Relaxed point defects in La3SnO6 (R-3)

Each is one defect in a periodic cell, named by the atoms that it adds and removes. Nearby atoms may have rearranged, and its site needn't be the most stable one. Unless it was free, the lattice is the bulk crystal's, which may come from another functional.

In in place of one Sn atom (InLa18O36Sn5, atomic moments summing to 0.8 μB), loosely relaxed in r2SCAN:
60
Lattice="5.1497 -8.9196 0 -5.1497 -8.9196 0 0 0 -11.4401" pbc="T T T"
O -1.566 -13.939 -10.654
O -0.947 -9.518 -10.658
O 2.573 -12.24 -10.647
O 3.414 -8.709 -10.117
O -4.074 -7.517 -10.112
O 0.69 -1.629 -10.112
La 0.946 -8.328 -9.952
La -2.513 -5.57 -9.942
La 1.596 -3.958 -9.944
Sn 0 -11.91 -9.595
La -0.965 -15.539 -9.12
La 3.649 -10.925 -9.116
La -2.633 -9.24 -9.119
O -1.061 -7.24 -8.857
O 1.683 -6.247 -8.834
O -0.569 -4.359 -8.841
O 0.732 -13.759 -8.494
O -1.958 -11.625 -8.506
O 1.252 -10.341 -8.478
Sn 0.011 -5.951 -7.627
O -2.942 -9.265 -6.756
O -0.754 -15.924 -6.701
O 3.843 -10.484 -6.703
O 0.599 -7.529 -6.354
O -1.663 -5.659 -6.394
O 1.082 -4.642 -6.382
La 0.98 -14.226 -6.131
La -2.498 -11.527 -6.137
La 1.52 -9.878 -6.144
Sn 4.984 -8.895 -5.588
La -1.593 -7.922 -5.302
La 2.496 -6.286 -5.292
La -0.913 -3.606 -5.285
O -1.025 -13.242 -5.037
O 1.696 -12.114 -5.049
O -0.624 -10.325 -5.02
O 2.794 -8.558 -4.665
O -3.564 -6.895 -4.598
O 0.928 -2.372 -4.616
Sn 0.016 -11.898 -3.753
O -1.151 -7.489 -2.963
O 1.921 -6.208 -2.988
O -0.744 -4.186 -2.977
O 0.631 -13.454 -2.489
O -1.647 -11.647 -2.5
O 1.076 -10.573 -2.513
La 2.599 -8.594 -2.318
La -3.56 -6.858 -2.304
La 1.021 -2.394 -2.324
Sn 0.004 -5.957 -1.903
La -1.617 -13.964 -1.49
La 2.618 -12.269 -1.48
La -0.959 -9.457 -1.49
O -0.664 -16.226 -1.438
O 4.092 -10.314 -1.445
O -3.394 -9.158 -1.432
O 0.876 -7.954 -0.832
O -2.13 -5.681 -0.818
O 1.322 -4.219 -0.832
In -5.132 -8.926 -0.052

Fe in place of one Sn atom (FeLa18O36Sn5, charge -2, atomic moments summing to 3.9 μB), loosely relaxed in r2SCAN:
60
Lattice="5.1497 -8.9196 0 -5.1497 -8.9196 0 0 0 -11.4401" pbc="T T T"
O -1.573 -13.984 -10.668
O -1.029 -9.464 -10.658
O 2.309 -12.211 -10.607
O 0.625 -1.519 -10.186
O 3.353 -8.726 -9.973
O -4 -7.463 -10.015
La 0.935 -8.352 -9.94
La -2.501 -5.632 -9.929
La 1.66 -3.927 -9.929
Sn 0.282 -11.946 -9.679
La -0.958 -15.589 -9.21
La 3.685 -10.904 -9.169
La -2.695 -9.256 -9.134
O -0.586 -4.372 -8.886
O -1.081 -7.246 -8.817
O 1.655 -6.227 -8.835
O 0.848 -13.677 -8.53
O 1.252 -10.392 -8.52
O -2.297 -11.559 -8.379
Sn 0.011 -5.943 -7.623
O -0.8 -15.654 -6.831
O 3.805 -10.682 -6.782
O -3.008 -9.242 -6.679
O 0.591 -7.546 -6.366
O -1.676 -5.688 -6.367
O 1.022 -4.638 -6.3
La 0.948 -14.272 -6.176
La 1.564 -9.907 -6.162
La -2.533 -11.563 -6.126
Sn 0.066 -0.141 -5.666
La -1.568 -7.931 -5.269
La 2.558 -6.355 -5.324
La -0.975 -3.615 -5.271
O -1.01 -13.214 -5.117
O 1.692 -12.151 -5.08
O -0.61 -10.307 -5.108
O 2.779 -8.638 -4.69
O 0.762 -2.085 -4.666
O -3.664 -7.067 -4.619
Sn -0.007 -11.899 -3.82
O 2.304 -6.269 -3.045
O -1.21 -7.47 -2.931
O -0.815 -4.149 -2.94
O -1.674 -11.611 -2.632
O 1.061 -10.61 -2.599
O 0.59 -13.46 -2.543
La 2.674 -8.578 -2.295
La -3.668 -6.926 -2.272
La 0.959 -2.247 -2.225
Sn -0.245 -5.906 -1.783
La -1.651 -13.91 -1.514
La 2.515 -12.214 -1.52
La -0.937 -9.498 -1.487
O -3.35 -9.12 -1.478
O 4.01 -10.38 -1.429
O -0.616 -16.312 -1.26
O 1.003 -8.363 -0.763
O -2.275 -5.629 -0.843
O 1.574 -3.839 -0.768
Fe 0 -17.832 -0.006

Fe in place of one Sn atom (FeLa18O36Sn5, atomic moments summing to 3.9 μB), loosely relaxed in r2SCAN:
60
Lattice="5.1497 -8.9196 0 -5.1497 -8.9196 0 0 0 -11.4401" pbc="T T T"
O -1.239 -13.454 -10.52
O 1.975 -12.191 -10.523
O -0.728 -10.038 -10.522
O 3.481 -8.637 -10.261
O -4.068 -7.621 -10.258
O 0.588 -1.582 -10.254
La -2.508 -5.616 -9.954
La 0.974 -8.281 -9.949
La 1.545 -3.937 -9.947
Sn 0 -11.894 -9.437
La -0.917 -15.517 -9.127
La 3.596 -10.876 -9.125
La -2.677 -9.295 -9.121
O -1.042 -7.294 -8.888
O 1.69 -6.176 -8.881
O -0.646 -4.375 -8.885
O 0.945 -14.329 -8.43
O -2.569 -11.494 -8.426
O 1.635 -9.863 -8.43
Sn 0.001 -5.947 -7.593
O -0.754 -16.069 -6.801
O 3.992 -10.458 -6.798
O -3.243 -9.15 -6.797
Fe 5.147 -8.919 -6.556
O 0.585 -7.515 -6.34
O -1.654 -5.674 -6.345
O 1.064 -4.655 -6.342
La 1.019 -14.299 -6.119
La -2.597 -11.571 -6.119
La 1.574 -9.807 -6.118
La -1.654 -7.985 -5.289
La 2.597 -6.36 -5.286
La -0.945 -3.498 -5.29
O -1.024 -13.241 -5.131
O 1.679 -12.103 -5.126
O -0.661 -10.331 -5.125
O 2.751 -8.589 -4.591
O -3.66 -7.011 -4.592
O 0.905 -2.248 -4.592
Sn -0.001 -11.893 -3.854
O -1.486 -7.906 -2.99
O 2.47 -6.252 -3.001
O -0.97 -3.666 -2.997
O 0.652 -13.435 -2.554
O -1.667 -11.685 -2.561
O 1.01 -10.556 -2.551
La 2.589 -8.527 -2.334
La -3.544 -6.895 -2.335
La 0.944 -2.412 -2.329
Sn -0.022 -5.959 -2.003
La -1.527 -13.905 -1.477
La 2.502 -12.205 -1.476
La -0.989 -9.575 -1.476
O -0.589 -16.245 -1.269
O 4.057 -10.229 -1.27
O -3.471 -9.21 -1.27
O 0.705 -7.878 -0.867
O -2.019 -5.608 -0.872
O 1.327 -4.348 -0.857
Sn 0 -0.002 -0.06

Fe in place of one Sn atom (FeLa18O36Sn5, charge +2, atomic moments summing to 3.9 μB), loosely relaxed in r2SCAN:
60
Lattice="5.1497 -8.9196 0 -5.1497 -8.9196 0 0 0 -11.4401" pbc="T T T"
O -1.433 -13.673 -10.643
O 2.258 -12.242 -10.64
O -0.82 -9.773 -10.637
O 3.458 -8.678 -10.334
O -4.099 -7.578 -10.33
O 0.635 -1.581 -10.331
La 0.951 -8.283 -9.936
La -2.499 -5.597 -9.934
La 1.554 -3.957 -9.934
Sn 0.001 -11.882 -9.546
La -0.933 -15.517 -9.143
La 3.605 -10.888 -9.145
La -2.674 -9.271 -9.145
O -1.06 -7.284 -8.865
O 1.69 -6.2 -8.857
O -0.626 -4.361 -8.861
O 0.825 -14.08 -8.463
O -2.299 -11.512 -8.465
O 1.473 -10.094 -8.466
Sn -0.001 -5.948 -7.607
O -0.731 -16.049 -6.77
O 3.964 -10.447 -6.772
O -3.235 -9.182 -6.773
Fe 0 0 -6.54
O 0.602 -7.522 -6.357
O -1.666 -5.684 -6.36
O 1.062 -4.635 -6.361
La 0.991 -14.3 -6.104
La -2.58 -11.546 -6.104
La 1.591 -9.835 -6.105
La -1.604 -7.937 -5.287
La 2.526 -6.339 -5.29
La -0.927 -3.566 -5.29
O -1.037 -13.257 -5.022
O 1.7 -12.11 -5.017
O -0.662 -10.315 -5.02
O 2.688 -8.532 -4.551
O 0.891 -2.325 -4.551
O -3.584 -6.985 -4.549
Sn 0 -11.894 -3.764
O -1.131 -7.435 -2.96
O 1.851 -6.184 -2.961
O -0.723 -4.225 -2.962
O -1.671 -11.679 -2.451
O 0.649 -13.445 -2.446
O 1.019 -10.554 -2.446
La 2.51 -8.565 -2.324
La -3.523 -6.815 -2.323
La 1.014 -2.461 -2.323
Sn -0.001 -5.946 -1.905
La -1.606 -13.982 -1.487
La 2.614 -12.237 -1.487
La -1.011 -9.463 -1.486
O -0.65 -16.259 -1.408
O 4.105 -10.273 -1.407
O -3.455 -9.148 -1.403
O 0.677 -7.677 -0.838
O -1.839 -5.669 -0.838
O 1.158 -4.495 -0.839
Sn 5.148 -8.919 -0.134

Fe in place of one Sn atom (FeLa18O36Sn5, charge +4, atomic moments summing to 3.9 μB), loosely relaxed in r2SCAN:
60
Lattice="5.1497 -8.9196 0 -5.1497 -8.9196 0 0 0 -11.4401" pbc="T T T"
O -1.204 -13.336 -10.626
O 1.855 -12.216 -10.626
O -0.65 -10.124 -10.626
O 3.446 -8.691 -10.202
O -4.102 -7.563 -10.197
O 0.652 -1.591 -10.201
La 0.974 -8.337 -9.961
La -2.564 -5.591 -9.958
La 1.59 -3.911 -9.961
Sn 0.002 -11.891 -9.547
La -0.959 -15.441 -9.126
La 3.55 -10.947 -9.128
La -2.597 -9.297 -9.124
O -1.058 -7.307 -8.98
O 1.706 -6.182 -8.974
O -0.647 -4.354 -8.982
O 0.646 -13.655 -8.505
O -1.849 -11.575 -8.504
O 1.202 -10.45 -8.504
Sn -0.001 -5.947 -7.694
O -0.685 -16.011 -6.842
O 3.909 -10.429 -6.843
O -3.223 -9.24 -6.841
Fe 0 -0.001 -6.608
O 0.609 -7.533 -6.467
O -1.685 -5.681 -6.474
O 1.069 -4.623 -6.467
La 0.974 -14.243 -6.103
La -2.526 -11.561 -6.107
La 1.55 -9.87 -6.105
La -1.6 -7.909 -5.287
La 2.504 -6.354 -5.287
La -0.901 -3.582 -5.282
O -1.041 -13.264 -5.006
O 1.708 -12.107 -5.003
O -0.668 -10.31 -5.006
O 2.662 -8.529 -4.566
O -3.564 -6.958 -4.563
O 0.905 -2.35 -4.564
Sn 0 -11.895 -3.762
O -1.131 -7.423 -2.93
O 1.848 -6.187 -2.93
O -0.713 -4.228 -2.927
O 0.648 -13.455 -2.456
O -1.68 -11.676 -2.462
O 1.026 -10.55 -2.457
La 2.522 -8.543 -2.325
La -3.51 -6.836 -2.321
La 0.985 -2.461 -2.32
Sn 0.002 -5.948 -1.87
La -1.572 -13.939 -1.475
La 2.559 -12.233 -1.477
La -0.993 -9.51 -1.482
O -0.648 -16.241 -1.283
O 4.089 -10.283 -1.284
O -3.441 -9.157 -1.279
O 0.648 -7.706 -0.79
O -1.845 -5.632 -0.787
O 1.199 -4.508 -0.788
Sn 5.148 -8.921 -0.043

Fe in place of one Sn atom (FeLa18O36Sn5, charge -4, atomic moments summing to 3.9 μB), loosely relaxed in r2SCAN:
60
Lattice="5.1497 -8.9196 0 -5.1497 -8.9196 0 0 0 -11.4401" pbc="T T T"
O -1.709 -14.035 -10.681
O 2.696 -12.3 -10.67
O -0.988 -9.343 -10.659
O 3.468 -8.655 -10.255
O -4.016 -7.497 -10.157
O 0.639 -1.715 -10.174
La 0.954 -8.207 -9.993
La -2.439 -5.632 -9.988
La 1.484 -4.012 -9.991
La -0.894 -15.553 -9.203
La 3.633 -10.856 -9.19
La -2.75 -9.295 -9.234
Sn -0.002 -11.889 -8.829
O -1.043 -7.217 -8.774
O 1.642 -6.224 -8.754
O -0.58 -4.395 -8.751
O 0.972 -14.043 -8.517
O -2.381 -11.712 -8.509
O 1.464 -9.873 -8.503
Sn 0 -5.952 -7.512
O -0.919 -15.392 -6.854
O -2.569 -9.353 -6.883
O 3.502 -10.944 -6.837
La 0.91 -14.138 -6.2
La -2.405 -11.556 -6.212
La 1.501 -9.971 -6.205
O 0.621 -7.528 -6.22
O -1.695 -5.698 -6.238
O 1.059 -4.615 -6.225
Sn 5.139 -8.916 -5.833
La -1.619 -8.01 -5.318
La 2.578 -6.314 -5.305
La -0.973 -3.543 -5.307
O -1.066 -13.212 -4.9
O 1.689 -12.156 -4.89
O -0.608 -10.314 -4.912
O -4.006 -7.356 -4.756
O 3.237 -8.686 -4.736
O 0.767 -1.774 -4.737
Sn 0.004 -11.885 -3.682
O -1.636 -7.93 -3.049
O 2.401 -6.332 -3.031
O -0.829 -3.694 -3.028
O 0.636 -13.477 -2.443
O -1.699 -11.636 -2.438
O 1.058 -10.55 -2.427
La 2.737 -8.572 -2.27
La -3.638 -6.98 -2.297
La 0.924 -2.268 -2.305
Sn 0.023 -5.909 -2.098
La -1.598 -13.966 -1.499
La 2.611 -12.253 -1.492
La -0.989 -9.46 -1.479
O -0.613 -16.205 -1.395
O 4.071 -10.297 -1.41
O -3.506 -9.183 -1.283
O -2.005 -5.731 -0.952
O 1.163 -4.36 -0.978
O 0.832 -7.813 -0.946
Fe 5.138 -8.922 -0.024

Fe in place of one Sn atom (FeLa18O36Sn5, charge -3, atomic moments summing to 4.4 μB), loosely relaxed in r2SCAN:
60
Lattice="5.1497 -8.9196 0 -5.1497 -8.9196 0 0 0 -11.4401" pbc="T T T"
O -1.57 -13.978 -10.665
O 2.352 -12.177 -10.602
O -1.07 -9.461 -10.624
O 0.629 -1.513 -10.208
O 3.332 -8.721 -9.987
O -3.994 -7.437 -10.011
La 1.657 -3.903 -9.953
La 0.92 -8.344 -9.943
La -2.492 -5.605 -9.932
Sn 0.301 -11.928 -9.732
La -0.957 -15.597 -9.193
La 3.703 -10.872 -9.113
La -2.73 -9.236 -9.078
O -1.081 -7.226 -8.855
O 1.655 -6.222 -8.884
O -0.556 -4.356 -8.913
O 0.845 -13.637 -8.563
O 1.218 -10.381 -8.549
O -2.279 -11.551 -8.398
Sn 0.027 -5.938 -7.657
O -0.862 -15.497 -6.836
O 3.598 -10.927 -6.743
O -2.806 -9.218 -6.599
O 0.596 -7.553 -6.431
O -1.662 -5.687 -6.435
O 1.051 -4.669 -6.327
La 0.942 -14.223 -6.184
La 1.524 -9.961 -6.157
La -2.488 -11.586 -6.133
Sn -4.999 -9.129 -5.896
La 2.54 -6.383 -5.309
La -0.976 -3.68 -5.254
La -1.508 -7.886 -5.217
O -1.027 -13.222 -5.041
O 1.676 -12.19 -4.978
O -0.599 -10.329 -5.036
O 0.788 -2.158 -4.779
O 2.64 -8.648 -4.689
O -3.546 -6.891 -4.625
Sn -0.012 -11.913 -3.762
O 2.23 -6.263 -3.008
O -1.172 -7.467 -2.862
O -0.778 -4.176 -2.898
O -1.691 -11.61 -2.604
O 0.57 -13.464 -2.471
O 1.049 -10.623 -2.534
La 2.664 -8.586 -2.322
La -3.668 -6.923 -2.293
La 0.952 -2.234 -2.302
Sn -0.218 -5.914 -1.708
La -1.663 -13.919 -1.508
La 2.53 -12.225 -1.506
O 4.017 -10.384 -1.477
O -3.355 -9.125 -1.51
La -0.952 -9.514 -1.444
O -0.625 -16.315 -1.27
O 0.995 -8.362 -0.768
O -2.294 -5.632 -0.839
O 1.563 -3.807 -0.799
Fe -0.003 -0.006 -0.026

Fe in place of one Sn atom (FeLa18O36Sn5, charge -1, atomic moments summing to 4.8 μB), loosely relaxed in r2SCAN:
60
Lattice="5.1497 -8.9196 0 -5.1497 -8.9196 0 0 0 -11.4401" pbc="T T T"
O -1.533 -13.924 -10.645
O 2.338 -12.231 -10.6
O -1.029 -9.478 -10.63
O 3.488 -8.744 -10.154
O -4.071 -7.551 -10.181
O 0.648 -1.535 -10.213
La -2.493 -5.65 -9.954
La 0.933 -8.379 -9.947
La 1.666 -3.929 -9.924
Sn 0.318 -11.963 -9.705
La -0.96 -15.569 -9.207
La 3.731 -10.905 -9.157
La -2.714 -9.259 -9.115
O 1.654 -6.259 -8.879
O -0.59 -4.373 -8.902
O -1.094 -7.256 -8.849
O 0.849 -13.737 -8.586
O 1.367 -10.385 -8.542
O -2.309 -11.523 -8.381
Sn 0.01 -5.956 -7.646
O -0.8 -15.685 -6.854
O 3.946 -10.545 -6.73
O -3.175 -9.238 -6.629
O 0.562 -7.558 -6.41
O -1.673 -5.678 -6.414
O 1.034 -4.664 -6.328
La 0.94 -14.269 -6.183
La 1.521 -9.895 -6.157
La -2.535 -11.608 -6.128
Sn 0.077 -0.266 -5.536
La -1.588 -7.913 -5.267
La 2.566 -6.391 -5.336
La -0.984 -3.648 -5.282
O -1.002 -13.217 -5.095
O 1.695 -12.129 -5.086
O -0.645 -10.312 -5.104
O 0.793 -2.183 -4.664
O 2.575 -8.645 -4.643
O -3.541 -6.871 -4.579
Sn -0.006 -11.886 -3.807
O 2.411 -6.28 -3.055
O -0.844 -4.054 -2.952
O -1.285 -7.547 -2.913
O -1.688 -11.592 -2.611
O 1.043 -10.602 -2.55
O 0.612 -13.429 -2.504
La 2.647 -8.555 -2.297
La -3.672 -6.895 -2.281
La 0.961 -2.299 -2.238
Sn -0.242 -5.915 -1.83
La -1.625 -13.896 -1.512
La 2.527 -12.186 -1.509
La -0.964 -9.5 -1.459
O 4.091 -10.283 -1.283
O -3.492 -9.126 -1.326
O -0.622 -16.294 -1.227
O -2.216 -5.616 -0.859
O 0.945 -8.29 -0.766
O 1.527 -3.91 -0.778
Fe -0.001 -17.828 -0.038

Fe in place of one Sn atom (FeLa18O36Sn5, charge +1, atomic moments summing to 4.8 μB), loosely relaxed in r2SCAN:
60
Lattice="5.1497 -8.9196 0 -5.1497 -8.9196 0 0 0 -11.4401" pbc="T T T"
Fe -5.044 -8.816 -11.419
O -1.534 -13.882 -10.707
O -0.821 -9.574 -10.677
O 2.267 -12.237 -10.595
O 0.631 -1.534 -10.386
O 3.516 -8.677 -10.276
O -4.071 -7.557 -10.267
La 0.976 -8.265 -9.972
La 1.589 -3.979 -9.961
La -2.44 -5.639 -9.926
Sn 0.295 -11.934 -9.593
La -0.939 -15.504 -9.166
La 3.699 -10.867 -9.175
La -2.6 -9.321 -9.15
O -0.997 -7.251 -8.886
O -0.593 -4.352 -8.886
O 1.707 -6.205 -8.834
O 0.845 -13.875 -8.504
O 1.402 -10.258 -8.518
O -2.471 -11.567 -8.427
Sn 0.02 -5.939 -7.617
O 3.808 -10.527 -6.759
O -2.718 -9.215 -6.809
O -0.807 -15.839 -6.737
O 0.643 -7.533 -6.365
O -1.673 -5.676 -6.406
O 1.033 -4.635 -6.339
La 0.97 -14.246 -6.093
La -2.558 -11.477 -6.103
La 1.532 -9.887 -6.138
Sn 4.928 -8.879 -5.629
La -1.561 -7.905 -5.286
La 2.482 -6.255 -5.291
La -0.938 -3.609 -5.263
O -1.045 -13.235 -4.982
O 1.69 -12.114 -4.975
O -0.609 -10.309 -4.942
O 2.917 -8.578 -4.642
O -3.599 -6.938 -4.536
O 0.841 -2.297 -4.531
Sn -0.012 -11.896 -3.704
O 1.837 -6.234 -2.99
O -0.739 -4.316 -2.976
O -1.119 -7.439 -2.909
O 0.628 -13.469 -2.422
O -1.681 -11.678 -2.413
O 1.04 -10.569 -2.414
La 2.63 -8.631 -2.262
La -3.548 -6.873 -2.258
La 0.959 -2.381 -2.238
Sn 0.015 -5.972 -1.91
O 4.005 -10.413 -1.563
La -1.637 -14.022 -1.518
La 2.615 -12.287 -1.52
La -0.995 -9.453 -1.49
O -0.633 -16.309 -1.387
O -3.445 -9.131 -1.388
O 1.124 -4.491 -0.887
O 0.772 -7.655 -0.846
O -1.806 -5.712 -0.797

Fe in place of one Sn atom (FeLa18O36Sn5, charge +3, atomic moments summing to 4.8 μB), loosely relaxed in r2SCAN:
60
Lattice="5.1497 -8.9196 0 -5.1497 -8.9196 0 0 0 -11.4401" pbc="T T T"
Fe 0.028 -0.095 -11.424
O 2.453 -12.316 -10.674
O -0.927 -9.594 -10.682
O -1.42 -13.63 -10.579
O 3.49 -8.707 -10.391
O -4.121 -7.619 -10.296
O 0.636 -1.603 -10.291
La -2.477 -5.606 -9.956
La 0.898 -8.297 -9.936
La 1.472 -3.999 -9.937
Sn -0.209 -12.128 -9.492
La -0.954 -15.64 -9.182
La 3.577 -10.866 -9.173
La -2.698 -9.263 -9.188
O -1.075 -7.288 -8.75
O 1.672 -6.206 -8.799
O -0.642 -4.385 -8.759
O 0.713 -14.006 -8.466
O -2.203 -11.617 -8.458
O 1.597 -9.892 -8.357
Sn -0.002 -5.958 -7.528
O -0.663 -16.136 -6.771
O 4.02 -10.403 -6.709
O -3.297 -9.235 -6.744
O -1.712 -5.721 -6.255
O 1.044 -4.592 -6.254
O 0.652 -7.495 -6.214
La 0.968 -14.337 -6.146
La -2.594 -11.531 -6.125
La 1.657 -9.8 -6.111
Sn -5.136 -8.932 -5.679
La -1.579 -7.994 -5.275
La 2.569 -6.288 -5.258
La -0.98 -3.564 -5.275
O -1.034 -13.258 -5.093
O 1.704 -12.136 -5.098
O -0.655 -10.316 -5.102
O 3.325 -8.586 -4.601
O -3.949 -7.471 -4.635
O 0.682 -1.767 -4.606
Sn 0.018 -11.881 -3.807
O -1.185 -7.388 -3.024
O 1.85 -6.216 -3.013
O -0.652 -4.19 -2.998
O -1.695 -11.648 -2.563
O 0.648 -13.461 -2.537
O 1.063 -10.531 -2.547
La -3.649 -6.925 -2.267
La 0.975 -2.312 -2.28
La 2.689 -8.57 -2.232
Sn 0.003 -5.949 -1.946
O -0.7 -16.118 -1.455
La -1.619 -13.932 -1.52
La 2.628 -12.262 -1.504
La -0.983 -9.427 -1.516
O 4.132 -10.286 -1.382
O -3.453 -9.139 -1.385
O 0.71 -7.666 -0.9
O -1.836 -5.714 -0.877
O 1.153 -4.496 -0.854
